Relaxed surfaces of TiZn5Ni6 (Cmmm)

Miller indices refer to the conventional cell with roughly a = 16.1 Å, b = 5.4 Å, c = 3.3 Å. A slab's termination, or an adsorbate's site, needn't be the most stable one. Unless it was free, the lattice is the bulk crystal's, which may come from another functional.

A (021) slab (24 Ni, 4 Ti and 20 Zn atoms), relaxed in RPBE:
48
Lattice="8.7009 0 0 4.3504 8.2238 0 0 0 21.1132" pbc="T T F"
Zn 5.015 2.811 7.149
Zn 9.365 5.413 7.149
Zn 0.611 0 7.21
Zn 9.332 2.737 7.195
Zn 4.982 5.486 7.195
Ti 5.012 0 7.31
Ni 2.83 1.384 7.453
Ni 2.825 4.125 7.528
Ni 7.176 4.099 7.528
Ni 7.181 6.839 7.453
Ni 7.122 1.397 7.573
Ni 11.472 6.826 7.573
Ni 4.698 1.378 9.324
Ni 9.049 6.846 9.324
Ti 2.512 0 9.436
Ni 4.693 4.125 9.375
Ni 9.044 4.099 9.375
Ni 9.048 1.344 9.461
Ni 4.698 6.88 9.461
Zn 6.823 0 9.633
Zn 2.496 2.769 9.571
Zn 6.843 2.773 9.622
Zn 6.846 5.455 9.571
Zn 11.193 5.451 9.622
Zn 4.49 0 11.48
Zn 4.469 2.773 11.491
Zn 8.816 2.769 11.542
Zn 4.466 5.455 11.542
Zn 8.82 5.451 11.491
Ti 0.1 0 11.677
Ni 2.264 1.344 11.652
Ni 2.269 4.099 11.738
Ni 6.619 4.125 11.738
Ni 6.614 6.88 11.652
Ni 6.614 1.378 11.789
Ni 10.965 6.846 11.789
Ni 4.19 1.397 13.54
Ni 8.541 6.826 13.54
Ni 4.136 4.099 13.585
Ni 8.487 4.125 13.585
Ni 8.482 1.384 13.661
Ni 4.132 6.839 13.661
Ti 6.3 0 13.803
Zn 2.001 0 13.903
Zn 1.98 2.737 13.918
Zn 6.33 5.486 13.918
Zn 6.298 2.811 13.965
Zn 10.648 5.413 13.965

A (021) slab with H added as an adsorbate (1 H, 24 Ni, 4 Ti and 20 Zn atoms), relaxed in RPBE with the first 24 atoms held:
49
Lattice="8.7009 0 0 4.3504 8.2238 0 0 0 21.1132" pbc="T T F"
Zn 9.332 2.737 5.945
Zn 5.015 2.811 5.899
Zn 9.365 5.413 5.899
Zn 4.982 5.486 5.945
Zn 0.611 0 5.96
Ti 5.012 0 6.06
Ni 2.83 1.384 6.203
Ni 7.181 6.839 6.203
Ni 7.122 1.397 6.323
Ni 2.825 4.125 6.278
Ni 7.176 4.099 6.278
Ni 11.472 6.826 6.323
Ni 4.698 1.378 8.074
Ni 4.693 4.125 8.125
Ni 9.044 4.099 8.125
Ni 9.049 6.846 8.074
Ti 2.512 0 8.186
Ni 9.048 1.344 8.211
Ni 4.698 6.88 8.211
Zn 2.496 2.769 8.321
Zn 6.846 5.455 8.321
Zn 6.823 0 8.383
Zn 6.843 2.773 8.372
Zn 11.193 5.451 8.372
Zn 8.808 8.222 10.236
Zn 4.434 2.749 10.273
Zn 8.786 2.774 10.286
Zn 4.436 5.448 10.285
Zn 8.785 5.473 10.273
Ni 2.23 1.342 10.404
Ni 6.58 6.88 10.404
Ti 4.421 8.223 10.416
Ni 6.586 1.373 10.534
Ni 2.232 4.104 10.48
Ni 6.583 4.118 10.481
Ni 10.936 6.849 10.534
Ni 4.064 4.099 12.335
Ni 8.415 4.121 12.334
Ni 4.108 1.349 12.358
Ni 8.42 1.403 12.399
Ni 4.069 6.817 12.399
Ni 8.458 6.871 12.358
Ti 10.661 8.222 12.549
Zn 6.227 8.222 12.63
Zn 1.917 2.745 12.658
Zn 6.224 2.804 12.698
Zn 10.574 5.417 12.698
Zn 6.268 5.476 12.658
H 8.764 8.222 13.348

A (021) slab with H added as an adsorbate (1 H, 24 Ni, 4 Ti and 20 Zn atoms), relaxed in RPBE with the first 24 atoms held:
49
Lattice="8.7009 0 0 4.3504 8.2238 0 0 0 21.1132" pbc="T T F"
Zn 9.332 2.737 5.945
Zn 5.015 2.811 5.899
Zn 9.365 5.413 5.899
Zn 4.982 5.486 5.945
Zn 0.611 0 5.96
Ti 5.012 0 6.06
Ni 2.83 1.384 6.203
Ni 7.181 6.839 6.203
Ni 7.122 1.397 6.323
Ni 2.825 4.125 6.278
Ni 7.176 4.099 6.278
Ni 11.472 6.826 6.323
Ni 4.698 1.378 8.074
Ni 4.693 4.125 8.125
Ni 9.044 4.099 8.125
Ni 9.049 6.846 8.074
Ti 2.512 0 8.186
Ni 9.048 1.344 8.211
Ni 4.698 6.88 8.211
Zn 2.496 2.769 8.321
Zn 6.846 5.455 8.321
Zn 6.823 0 8.383
Zn 6.843 2.773 8.372
Zn 11.193 5.451 8.372
Zn 4.45 0 10.234
Zn 4.44 2.777 10.234
Zn 8.79 5.447 10.234
Zn 8.782 2.761 10.307
Zn 4.432 5.463 10.307
Ti 0.07 0 10.407
Ni 2.217 1.349 10.413
Ni 6.568 6.874 10.413
Ni 6.584 1.371 10.541
Ni 2.238 4.104 10.483
Ni 6.588 4.12 10.483
Ni 10.934 6.853 10.541
Ni 4.16 1.43 12.287
Ni 4.105 4.102 12.34
Ni 8.456 4.122 12.34
Ni 8.511 6.794 12.287
Ti 6.203 0 12.541
Ni 8.464 1.356 12.453
Ni 4.114 6.867 12.453
Zn 2.062 0 12.621
Zn 1.94 2.747 12.666
Zn 6.279 2.81 12.718
Zn 10.63 5.414 12.718
Zn 6.29 5.476 12.666
H 8.1 0 13.399

A (021) slab with H added as an adsorbate (1 H, 24 Ni, 4 Ti and 20 Zn atoms), relaxed in RPBE with the first 24 atoms held:
49
Lattice="8.7009 0 0 4.3504 8.2238 0 0 0 21.1132" pbc="T T F"
Zn 9.332 2.737 5.945
Zn 5.015 2.811 5.899
Zn 9.365 5.413 5.899
Zn 4.982 5.486 5.945
Zn 0.611 0 5.96
Ti 5.012 0 6.06
Ni 2.83 1.384 6.203
Ni 7.181 6.839 6.203
Ni 7.122 1.397 6.323
Ni 2.825 4.125 6.278
Ni 7.176 4.099 6.278
Ni 11.472 6.826 6.323
Ni 4.698 1.378 8.074
Ni 4.693 4.125 8.125
Ni 9.044 4.099 8.125
Ni 9.049 6.846 8.074
Ti 2.512 0 8.186
Ni 9.048 1.344 8.211
Ni 4.698 6.88 8.211
Zn 2.496 2.769 8.321
Zn 6.846 5.455 8.321
Zn 6.823 0 8.383
Zn 6.843 2.773 8.372
Zn 11.193 5.451 8.372
Zn 4.442 2.774 10.243
Zn 8.819 8.221 10.223
Zn 8.782 2.768 10.293
Zn 8.792 5.429 10.267
Zn 4.435 5.462 10.29
Ni 2.229 1.345 10.407
Ni 6.589 6.886 10.396
Ti 4.421 8.221 10.423
Ni 6.59 1.382 10.541
Ni 2.237 4.096 10.488
Ni 6.588 4.13 10.489
Ni 10.932 6.849 10.529
Ni 4.124 1.394 12.281
Ni 4.072 4.118 12.335
Ni 8.476 6.823 12.279
Ni 8.424 4.074 12.411
Ni 4.079 6.855 12.409
Ti 6.252 0.001 12.543
Ni 8.407 1.437 12.452
Zn 6.289 8.221 12.643
Zn 1.963 2.73 12.677
Zn 6.201 2.812 12.698
Zn 10.59 5.43 12.698
Zn 6.27 5.494 12.662
H 8.803 2.816 13.428

A (021) slab with S added as an adsorbate (24 Ni, 1 S, 4 Ti and 20 Zn atoms), relaxed in RPBE with the first 24 atoms held:
49
Lattice="8.7009 0 0 4.3504 8.2238 0 0 0 21.1132" pbc="T T F"
Zn 9.332 2.737 5.945
Zn 5.015 2.811 5.899
Zn 9.365 5.413 5.899
Zn 4.982 5.486 5.945
Zn 0.611 0 5.96
Ti 5.012 0 6.06
Ni 2.83 1.384 6.203
Ni 7.181 6.839 6.203
Ni 7.122 1.397 6.323
Ni 2.825 4.125 6.278
Ni 7.176 4.099 6.278
Ni 11.472 6.826 6.323
Ni 4.698 1.378 8.074
Ni 4.693 4.125 8.125
Ni 9.044 4.099 8.125
Ni 9.049 6.846 8.074
Ti 2.512 0 8.186
Ni 9.048 1.344 8.211
Ni 4.698 6.88 8.211
Zn 2.496 2.769 8.321
Zn 6.846 5.455 8.321
Zn 6.823 0 8.383
Zn 6.843 2.773 8.372
Zn 11.193 5.451 8.372
Zn 4.449 0 10.237
Zn 4.431 2.769 10.229
Zn 8.782 5.454 10.229
Zn 8.77 2.754 10.311
Zn 4.42 5.47 10.311
Ti 0.056 0 10.397
Ni 2.201 1.341 10.399
Ni 6.551 6.883 10.399
Ni 6.579 1.359 10.544
Ni 2.229 4.102 10.47
Ni 6.579 4.122 10.47
Ni 10.929 6.865 10.544
Ni 4.086 1.429 12.282
Ni 4.044 4.09 12.325
Ni 8.394 4.134 12.325
Ni 8.437 6.795 12.282
Ni 8.423 1.389 12.467
Ni 4.072 6.834 12.467
Zn 2.012 0 12.622
Ti 6.132 0 12.644
Zn 1.891 2.745 12.647
Zn 6.241 5.478 12.647
Zn 6.196 2.819 12.656
Zn 10.547 5.405 12.656
S 7.927 0 14.148

A (021) slab with S added as an adsorbate (24 Ni, 1 S, 4 Ti and 20 Zn atoms), relaxed in RPBE with the first 24 atoms held:
49
Lattice="8.7009 0 0 4.3504 8.2238 0 0 0 21.1132" pbc="T T F"
Zn 9.332 2.737 5.945
Zn 5.015 2.811 5.899
Zn 9.365 5.413 5.899
Zn 4.982 5.486 5.945
Zn 0.611 0 5.96
Ti 5.012 0 6.06
Ni 2.83 1.384 6.203
Ni 7.181 6.839 6.203
Ni 7.122 1.397 6.323
Ni 2.825 4.125 6.278
Ni 7.176 4.099 6.278
Ni 11.472 6.826 6.323
Ni 4.698 1.378 8.074
Ni 4.693 4.125 8.125
Ni 9.044 4.099 8.125
Ni 9.049 6.846 8.074
Ti 2.512 0 8.186
Ni 9.048 1.344 8.211
Ni 4.698 6.88 8.211
Zn 2.496 2.769 8.321
Zn 6.846 5.455 8.321
Zn 6.823 0 8.383
Zn 6.843 2.773 8.372
Zn 11.193 5.451 8.372
Zn 8.784 5.456 10.227
Zn 4.465 0.014 10.252
Zn 4.431 2.753 10.276
Zn 8.778 2.769 10.29
Zn 4.436 5.455 10.283
Ni 2.233 1.351 10.399
Ni 6.586 6.895 10.384
Ti 4.408 8.219 10.416
Ni 6.582 1.367 10.542
Ni 2.231 4.098 10.471
Ni 6.564 4.095 10.505
Ni 10.931 6.845 10.504
Ni 3.942 1.373 12.34
Ni 4.021 4.156 12.32
Ni 8.406 4.155 12.317
Ni 8.433 6.796 12.266
Ni 8.428 1.346 12.384
Ni 4.04 6.835 12.41
Ti 6.227 0.003 12.638
Zn 1.842 2.763 12.629
Zn 6.234 5.498 12.643
Zn 6.216 8.195 12.641
Zn 6.27 2.858 12.706
Zn 10.555 5.431 12.679
S 5.183 1.38 14.204

A (601) slab (30 Ni, 5 Ti and 25 Zn atoms), relaxed in RPBE:
60
Lattice="5.501 0 0 2.7505 13.0338 0 0 0 23.2604" pbc="T T F"
Zn 2.75 2.489 7.189
Zn 5.501 11.143 7.195
Zn 2.75 11.17 7.21
Zn 5.501 6.828 7.259
Zn 2.75 6.872 7.26
Ti 5.501 2.464 7.398
Ni 1.381 0.319 7.471
Ni 4.12 0.319 7.471
Ni 1.402 4.631 7.523
Ni 4.099 4.631 7.523
Ni 4.142 9.026 7.526
Ni 6.86 9.026 7.526
Ni 1.358 2.129 9.477
Ni 4.143 2.129 9.477
Zn 5.501 4.294 9.549
Ni 1.375 6.46 9.454
Ni 4.125 6.46 9.454
Zn 2.75 8.588 9.53
Zn 5.501 8.586 9.546
Ni 4.109 10.813 9.481
Ni 6.893 10.813 9.481
Ti 2.75 12.977 9.454
Zn 5.501 12.976 9.541
Zn 2.75 4.292 9.567
Ni 1.375 3.902 11.63
Ni 4.126 3.902 11.63
Zn 2.75 6.069 11.605
Zn 5.501 6.062 11.586
Ti 2.75 10.419 11.63
Zn 5.501 10.419 11.63
Ni 4.107 12.585 11.605
Ni 6.895 12.585 11.605
Zn 2.75 1.742 11.674
Zn 5.501 1.735 11.656
Ni 4.107 8.252 11.655
Ni 6.895 8.252 11.655
Zn 2.75 3.509 13.712
Zn 5.501 3.512 13.693
Zn 5.501 7.862 13.72
Zn 2.75 12.25 13.731
Zn 5.501 12.251 13.714
Ni 1.375 1.344 13.806
Ni 4.126 1.344 13.806
Ni 1.393 5.675 13.783
Ni 4.108 5.675 13.783
Ti 2.75 7.86 13.806
Ni 4.109 10.024 13.779
Ni 6.893 10.024 13.779
Ni 1.348 3.173 15.738
Ni 4.153 3.173 15.738
Ni 4.142 11.812 15.734
Ni 6.86 11.812 15.734
Ni 4.132 7.485 15.79
Ni 6.87 7.485 15.79
Ti 2.75 5.34 15.863
Zn 5.501 0.932 16
Zn 2.75 0.976 16.002
Zn 5.501 5.314 16.071
Zn 2.75 9.668 16.05
Zn 5.501 9.695 16.066

A (601) slab with H added as an adsorbate (1 H, 60 Ni, 10 Ti and 50 Zn atoms), relaxed in RPBE with the first 72 atoms held:
121
Lattice="11.0019 0 0 2.7505 13.0338 0 0 0 23.2604" pbc="T T F"
Zn 2.75 2.489 5.939
Zn 8.251 2.489 5.939
Zn 5.501 11.143 5.945
Zn 11.002 11.143 5.945
Zn 5.501 6.828 6.009
Zn 11.002 6.828 6.009
Zn 2.75 6.872 6.01
Zn 8.251 6.872 6.01
Zn 2.75 11.17 5.96
Zn 8.251 11.17 5.96
Ti 5.501 2.464 6.148
Ti 11.002 2.464 6.148
Ni 1.381 0.319 6.221
Ni 4.12 0.319 6.221
Ni 6.882 0.319 6.221
Ni 9.621 0.319 6.221
Ni 1.402 4.631 6.273
Ni 4.099 4.631 6.273
Ni 6.903 4.631 6.273
Ni 9.6 4.631 6.273
Ni 4.142 9.026 6.276
Ni 6.86 9.026 6.276
Ni 9.643 9.026 6.276
Ni 12.361 9.026 6.276
Ni 1.358 2.129 8.227
Ni 4.143 2.129 8.227
Ni 6.859 2.129 8.227
Ni 9.644 2.129 8.227
Ni 1.375 6.46 8.204
Ni 4.125 6.46 8.204
Ni 6.876 6.46 8.204
Ni 9.626 6.46 8.204
Ni 4.109 10.813 8.231
Ni 6.893 10.813 8.231
Ni 9.61 10.813 8.231
Ni 12.394 10.813 8.231
Ti 2.75 12.977 8.204
Ti 8.251 12.977 8.204
Zn 2.75 4.292 8.317
Zn 5.501 4.294 8.299
Zn 8.251 4.292 8.317
Zn 11.002 4.294 8.299
Zn 2.75 8.588 8.28
Zn 5.501 8.586 8.296
Zn 8.251 8.588 8.28
Zn 11.002 8.586 8.296
Zn 5.501 12.976 8.291
Zn 11.002 12.976 8.291
Zn 5.501 6.062 10.336
Zn 11.002 6.062 10.336
Zn 2.75 1.742 10.424
Zn 5.501 1.735 10.406
Zn 8.251 1.742 10.424
Zn 11.002 1.735 10.406
Ni 1.375 3.902 10.38
Ni 4.126 3.902 10.38
Ni 6.876 3.902 10.38
Ni 9.627 3.902 10.38
Zn 2.75 6.069 10.355
Zn 8.251 6.069 10.355
Ni 4.107 8.252 10.405
Ni 6.895 8.252 10.405
Ni 9.608 8.252 10.405
Ni 12.396 8.252 10.405
Ti 2.75 10.419 10.38
Zn 5.501 10.419 10.38
Ti 8.251 10.419 10.38
Zn 11.002 10.419 10.38
Ni 4.107 12.585 10.355
Ni 6.895 12.585 10.355
Ni 9.608 12.585 10.355
Ni 12.396 12.585 10.355
Zn 2.751 3.502 12.464
Zn 5.48 3.507 12.466
Zn 8.252 3.505 12.458
Zn 11.023 3.506 12.466
Ni 1.394 5.676 12.529
Ni 4.108 5.677 12.529
Ni 6.896 5.668 12.527
Ni 9.609 5.668 12.527
Zn 5.504 7.859 12.464
Zn 11.001 7.857 12.464
Ni 4.109 10.019 12.53
Ni 6.898 10.018 12.526
Ni 9.611 10.018 12.53
Ni 12.391 10.018 12.531
Zn 2.747 12.242 12.481
Zn 5.503 12.239 12.465
Zn 8.254 12.243 12.479
Zn 11.003 12.245 12.467
Ni 1.373 1.337 12.551
Ni 4.129 1.339 12.552
Ni 6.879 1.34 12.552
Ni 9.625 1.34 12.553
Ti 2.751 7.866 12.551
Ti 8.252 7.856 12.553
Ni 1.395 3.156 14.549
Ni 4.105 3.157 14.549
Ni 6.848 3.159 14.482
Ni 9.655 3.159 14.483
Ni 4.142 7.489 14.535
Ni 6.87 7.477 14.536
Ni 9.638 7.478 14.535
Ni 12.363 7.489 14.535
Ni 4.135 11.793 14.483
Ni 6.872 11.795 14.483
Ni 9.642 11.805 14.485
Ni 12.361 11.803 14.487
Ti 8.252 5.334 14.606
Ti 2.751 5.391 14.61
Zn 2.751 0.915 14.721
Zn 5.501 0.926 14.742
Zn 11.003 0.923 14.741
Zn 8.252 0.961 14.749
Zn 5.503 5.305 14.809
Zn 11.002 5.304 14.809
Zn 2.749 9.661 14.804
Zn 5.508 9.69 14.818
Zn 8.254 9.656 14.803
Zn 10.997 9.692 14.82
H 2.751 3.54 15.506

A (601) slab with H added as an adsorbate (1 H, 60 Ni, 10 Ti and 50 Zn atoms), relaxed in RPBE with the first 72 atoms held:
121
Lattice="11.0019 0 0 2.7505 13.0338 0 0 0 23.2604" pbc="T T F"
Zn 2.75 2.489 5.939
Zn 8.251 2.489 5.939
Zn 5.501 11.143 5.945
Zn 11.002 11.143 5.945
Zn 5.501 6.828 6.009
Zn 11.002 6.828 6.009
Zn 2.75 6.872 6.01
Zn 8.251 6.872 6.01
Zn 2.75 11.17 5.96
Zn 8.251 11.17 5.96
Ti 5.501 2.464 6.148
Ti 11.002 2.464 6.148
Ni 1.381 0.319 6.221
Ni 4.12 0.319 6.221
Ni 6.882 0.319 6.221
Ni 9.621 0.319 6.221
Ni 1.402 4.631 6.273
Ni 4.099 4.631 6.273
Ni 6.903 4.631 6.273
Ni 9.6 4.631 6.273
Ni 4.142 9.026 6.276
Ni 6.86 9.026 6.276
Ni 9.643 9.026 6.276
Ni 12.361 9.026 6.276
Ni 1.358 2.129 8.227
Ni 4.143 2.129 8.227
Ni 6.859 2.129 8.227
Ni 9.644 2.129 8.227
Ni 1.375 6.46 8.204
Ni 4.125 6.46 8.204
Ni 6.876 6.46 8.204
Ni 9.626 6.46 8.204
Ni 4.109 10.813 8.231
Ni 6.893 10.813 8.231
Ni 9.61 10.813 8.231
Ni 12.394 10.813 8.231
Ti 2.75 12.977 8.204
Ti 8.251 12.977 8.204
Zn 2.75 4.292 8.317
Zn 5.501 4.294 8.299
Zn 8.251 4.292 8.317
Zn 11.002 4.294 8.299
Zn 2.75 8.588 8.28
Zn 5.501 8.586 8.296
Zn 8.251 8.588 8.28
Zn 11.002 8.586 8.296
Zn 5.501 12.976 8.291
Zn 11.002 12.976 8.291
Zn 5.501 6.062 10.336
Zn 11.002 6.062 10.336
Zn 2.75 1.742 10.424
Zn 5.501 1.735 10.406
Zn 8.251 1.742 10.424
Zn 11.002 1.735 10.406
Ni 1.375 3.902 10.38
Ni 4.126 3.902 10.38
Ni 6.876 3.902 10.38
Ni 9.627 3.902 10.38
Zn 2.75 6.069 10.355
Zn 8.251 6.069 10.355
Ni 4.107 8.252 10.405
Ni 6.895 8.252 10.405
Ni 9.608 8.252 10.405
Ni 12.396 8.252 10.405
Ti 2.75 10.419 10.38
Zn 5.501 10.419 10.38
Ti 8.251 10.419 10.38
Zn 11.002 10.419 10.38
Ni 4.107 12.585 10.355
Ni 6.895 12.585 10.355
Ni 9.608 12.585 10.355
Ni 12.396 12.585 10.355
Zn 5.501 3.51 12.438
Zn 11.002 3.512 12.438
Zn 2.753 3.506 12.46
Zn 8.249 3.506 12.46
Ni 1.394 5.669 12.537
Ni 4.109 5.671 12.535
Ni 6.895 5.673 12.534
Ni 9.607 5.669 12.537
Zn 5.502 7.856 12.468
Zn 11.002 7.853 12.469
Ni 4.112 10.02 12.526
Ni 6.894 10.024 12.529
Ni 9.61 10.023 12.53
Ni 12.391 10.019 12.525
Zn 2.75 12.237 12.479
Zn 5.482 12.247 12.486
Zn 8.251 12.246 12.483
Zn 11.023 12.247 12.486
Ni 1.37 1.338 12.56
Ni 4.127 1.339 12.551
Ni 6.875 1.338 12.55
Ni 9.633 1.338 12.562
Ti 2.751 7.856 12.554
Ti 8.252 7.859 12.554
Ni 1.349 3.187 14.482
Ni 4.157 3.181 14.483
Ni 6.843 3.182 14.482
Ni 9.652 3.187 14.482
Ni 4.138 7.484 14.538
Ni 6.871 7.488 14.539
Ni 9.633 7.488 14.539
Ni 12.371 7.484 14.539
Ni 4.096 11.821 14.548
Ni 6.85 11.813 14.485
Ni 9.654 11.813 14.485
Ni 12.408 11.821 14.549
Ti 2.753 5.344 14.618
Ti 8.249 5.343 14.617
Zn 5.501 0.934 14.741
Zn 2.759 0.99 14.745
Zn 8.243 0.989 14.746
Zn 11.003 0.994 14.753
Zn 5.502 5.322 14.826
Zn 11.002 5.324 14.824
Zn 2.751 9.638 14.785
Zn 5.5 9.697 14.812
Zn 8.252 9.671 14.796
Zn 11.003 9.696 14.811
H 2.751 12.047 15.518

A (601) slab with S added as an adsorbate (60 Ni, 1 S, 10 Ti and 50 Zn atoms), relaxed in RPBE with the first 72 atoms held:
121
Lattice="11.0019 0 0 2.7505 13.0338 0 0 0 23.2604" pbc="T T F"
Zn 2.75 2.489 5.939
Zn 8.251 2.489 5.939
Zn 5.501 11.143 5.945
Zn 11.002 11.143 5.945
Zn 5.501 6.828 6.009
Zn 11.002 6.828 6.009
Zn 2.75 6.872 6.01
Zn 8.251 6.872 6.01
Zn 2.75 11.17 5.96
Zn 8.251 11.17 5.96
Ti 5.501 2.464 6.148
Ti 11.002 2.464 6.148
Ni 1.381 0.319 6.221
Ni 4.12 0.319 6.221
Ni 6.882 0.319 6.221
Ni 9.621 0.319 6.221
Ni 1.402 4.631 6.273
Ni 4.099 4.631 6.273
Ni 6.903 4.631 6.273
Ni 9.6 4.631 6.273
Ni 4.142 9.026 6.276
Ni 6.86 9.026 6.276
Ni 9.643 9.026 6.276
Ni 12.361 9.026 6.276
Ni 1.358 2.129 8.227
Ni 4.143 2.129 8.227
Ni 6.859 2.129 8.227
Ni 9.644 2.129 8.227
Ni 1.375 6.46 8.204
Ni 4.125 6.46 8.204
Ni 6.876 6.46 8.204
Ni 9.626 6.46 8.204
Ni 4.109 10.813 8.231
Ni 6.893 10.813 8.231
Ni 9.61 10.813 8.231
Ni 12.394 10.813 8.231
Ti 2.75 12.977 8.204
Ti 8.251 12.977 8.204
Zn 2.75 4.292 8.317
Zn 5.501 4.294 8.299
Zn 8.251 4.292 8.317
Zn 11.002 4.294 8.299
Zn 2.75 8.588 8.28
Zn 5.501 8.586 8.296
Zn 8.251 8.588 8.28
Zn 11.002 8.586 8.296
Zn 5.501 12.976 8.291
Zn 11.002 12.976 8.291
Zn 5.501 6.062 10.336
Zn 11.002 6.062 10.336
Zn 2.75 1.742 10.424
Zn 5.501 1.735 10.406
Zn 8.251 1.742 10.424
Zn 11.002 1.735 10.406
Ni 1.375 3.902 10.38
Ni 4.126 3.902 10.38
Ni 6.876 3.902 10.38
Ni 9.627 3.902 10.38
Zn 2.75 6.069 10.355
Zn 8.251 6.069 10.355
Ni 4.107 8.252 10.405
Ni 6.895 8.252 10.405
Ni 9.608 8.252 10.405
Ni 12.396 8.252 10.405
Ti 2.75 10.419 10.38
Zn 5.501 10.419 10.38
Ti 8.251 10.419 10.38
Zn 11.002 10.419 10.38
Ni 4.107 12.585 10.355
Ni 6.895 12.585 10.355
Ni 9.608 12.585 10.355
Ni 12.396 12.585 10.355
Zn 8.251 3.502 12.449
Ni 9.622 1.336 12.55
Zn 2.751 3.5 12.512
Zn 5.481 3.507 12.466
Zn 11.022 3.506 12.466
Ni 1.402 5.669 12.542
Ni 4.101 5.67 12.542
Ni 6.898 5.668 12.511
Ni 9.606 5.666 12.511
Zn 11.001 7.848 12.455
Zn 5.503 7.855 12.457
Ti 8.252 7.86 12.546
Ni 4.109 10.014 12.532
Ni 6.898 10.017 12.525
Ni 9.614 10.013 12.528
Ni 12.388 10.01 12.532
Zn 2.746 12.235 12.48
Zn 5.502 12.241 12.461
Zn 8.256 12.237 12.477
Zn 11.003 12.24 12.465
Ni 1.361 1.339 12.554
Ni 4.141 1.339 12.554
Ni 6.883 1.335 12.55
Ti 2.751 7.862 12.552
Ni 6.872 3.142 14.478
Ni 9.63 3.14 14.478
Ni 4.157 7.511 14.536
Ni 6.87 7.481 14.527
Ni 9.636 7.48 14.524
Ni 12.348 7.511 14.535
Ni 4.135 11.775 14.48
Ni 6.874 11.778 14.478
Ni 9.642 11.788 14.482
Ni 12.358 11.785 14.485
Ni 1.329 3.083 14.579
Ni 4.172 3.084 14.579
Ti 8.251 5.336 14.595
Zn 2.751 0.875 14.713
Zn 5.516 0.889 14.742
Zn 10.988 0.885 14.743
Ti 2.75 5.454 14.715
Zn 8.252 0.934 14.75
Zn 5.521 5.316 14.752
Zn 10.983 5.314 14.751
Zn 8.255 9.646 14.808
Zn 2.748 9.656 14.813
Zn 5.514 9.688 14.832
Zn 10.99 9.688 14.834
S 2.751 3.651 16.197

A (601) slab with S added as an adsorbate (60 Ni, 1 S, 10 Ti and 50 Zn atoms), relaxed in RPBE with the first 72 atoms held:
121
Lattice="11.0019 0 0 2.7505 13.0338 0 0 0 23.2604" pbc="T T F"
Zn 2.75 2.489 5.939
Zn 8.251 2.489 5.939
Zn 5.501 11.143 5.945
Zn 11.002 11.143 5.945
Zn 5.501 6.828 6.009
Zn 11.002 6.828 6.009
Zn 2.75 6.872 6.01
Zn 8.251 6.872 6.01
Zn 2.75 11.17 5.96
Zn 8.251 11.17 5.96
Ti 5.501 2.464 6.148
Ti 11.002 2.464 6.148
Ni 1.381 0.319 6.221
Ni 4.12 0.319 6.221
Ni 6.882 0.319 6.221
Ni 9.621 0.319 6.221
Ni 1.402 4.631 6.273
Ni 4.099 4.631 6.273
Ni 6.903 4.631 6.273
Ni 9.6 4.631 6.273
Ni 4.142 9.026 6.276
Ni 6.86 9.026 6.276
Ni 9.643 9.026 6.276
Ni 12.361 9.026 6.276
Ni 1.358 2.129 8.227
Ni 4.143 2.129 8.227
Ni 6.859 2.129 8.227
Ni 9.644 2.129 8.227
Ni 1.375 6.46 8.204
Ni 4.125 6.46 8.204
Ni 6.876 6.46 8.204
Ni 9.626 6.46 8.204
Ni 4.109 10.813 8.231
Ni 6.893 10.813 8.231
Ni 9.61 10.813 8.231
Ni 12.394 10.813 8.231
Ti 2.75 12.977 8.204
Ti 8.251 12.977 8.204
Zn 2.75 4.292 8.317
Zn 5.501 4.294 8.299
Zn 8.251 4.292 8.317
Zn 11.002 4.294 8.299
Zn 2.75 8.588 8.28
Zn 5.501 8.586 8.296
Zn 8.251 8.588 8.28
Zn 11.002 8.586 8.296
Zn 5.501 12.976 8.291
Zn 11.002 12.976 8.291
Zn 5.501 6.062 10.336
Zn 11.002 6.062 10.336
Zn 2.75 1.742 10.424
Zn 5.501 1.735 10.406
Zn 8.251 1.742 10.424
Zn 11.002 1.735 10.406
Ni 1.375 3.902 10.38
Ni 4.126 3.902 10.38
Ni 6.876 3.902 10.38
Ni 9.627 3.902 10.38
Zn 2.75 6.069 10.355
Zn 8.251 6.069 10.355
Ni 4.107 8.252 10.405
Ni 6.895 8.252 10.405
Ni 9.608 8.252 10.405
Ni 12.396 8.252 10.405
Ti 2.75 10.419 10.38
Zn 5.501 10.419 10.38
Ti 8.251 10.419 10.38
Zn 11.002 10.419 10.38
Ni 4.107 12.585 10.355
Ni 6.895 12.585 10.355
Ni 9.608 12.585 10.355
Ni 12.396 12.585 10.355
Zn 5.496 3.512 12.435
Zn 11.008 3.507 12.436
Zn 2.748 3.516 12.463
Zn 8.254 3.505 12.45
Ni 1.405 5.692 12.545
Ni 4.097 5.691 12.547
Ni 6.901 5.68 12.524
Ni 9.605 5.678 12.524
Ti 2.751 7.863 12.52
Zn 5.494 7.859 12.488
Ti 8.252 7.867 12.55
Zn 11.01 7.859 12.487
Ni 4.113 10.01 12.537
Ni 6.902 10.03 12.519
Ni 9.603 10.03 12.52
Ni 12.39 10.01 12.535
Zn 2.749 12.236 12.486
Zn 5.503 12.246 12.461
Zn 11.003 12.249 12.461
Zn 8.252 12.258 12.472
Ni 1.373 1.33 12.56
Ni 4.125 1.342 12.556
Ni 6.876 1.346 12.557
Ni 9.631 1.336 12.563
Ni 1.338 3.135 14.483
Ni 4.161 3.14 14.48
Ni 6.854 3.158 14.476
Ni 9.649 3.153 14.478
Ni 6.9 7.484 14.536
Ni 9.609 7.482 14.536
Ni 4.161 11.84 14.491
Ni 6.871 11.823 14.479
Ni 9.636 11.823 14.478
Ni 12.34 11.84 14.492
Ti 8.251 5.307 14.602
Ni 4.145 7.51 14.582
Ni 12.36 7.506 14.582
Ti 2.75 5.24 14.722
Zn 5.515 5.284 14.739
Zn 10.989 5.28 14.738
Zn 5.507 0.926 14.758
Zn 10.997 0.919 14.769
Zn 2.757 0.971 14.76
Zn 8.245 0.975 14.76
Zn 5.515 9.722 14.79
Zn 8.253 9.686 14.795
Zn 10.989 9.72 14.788
Zn 2.75 9.777 14.766
S 2.753 7.015 16.258
